Relaxed crystal structures

Zn3In2S6 (R3), relaxed in r2SCAN+rVV10:
{"group": "R3", "cell": {"a": 6.653, "c": 18.973}, "sites": [["Zn", "9b", 0.0005, 0.3161, 0], ["In", "3a", 0, 0, 0.1633], ["In", "3a", 0, 0, 0.497], ["S", "3a", 0, 0, 0.2957], ["S", "3a", 0, 0, 0.628], ["S", "3a", 0, 0, 0.9544], ["S", "9b", 0.0311, 0.3641, 0.4558]]}

Mg3Al2S6 (R3), relaxed in r2SCAN+rVV10:
{"group": "R3", "cell": {"a": 6.82, "c": 18.614}, "sites": [["Mg", "9b", 0.0042, 0.3155, 0], ["Al", "3a", 0, 0, 0.1698], ["Al", "3a", 0, 0, 0.5061], ["S", "3a", 0, 0, 0.2912], ["S", "3a", 0, 0, 0.6285], ["S", "3a", 0, 0, 0.9486], ["S", "9b", 0.0426, 0.3351, 0.1318]]}
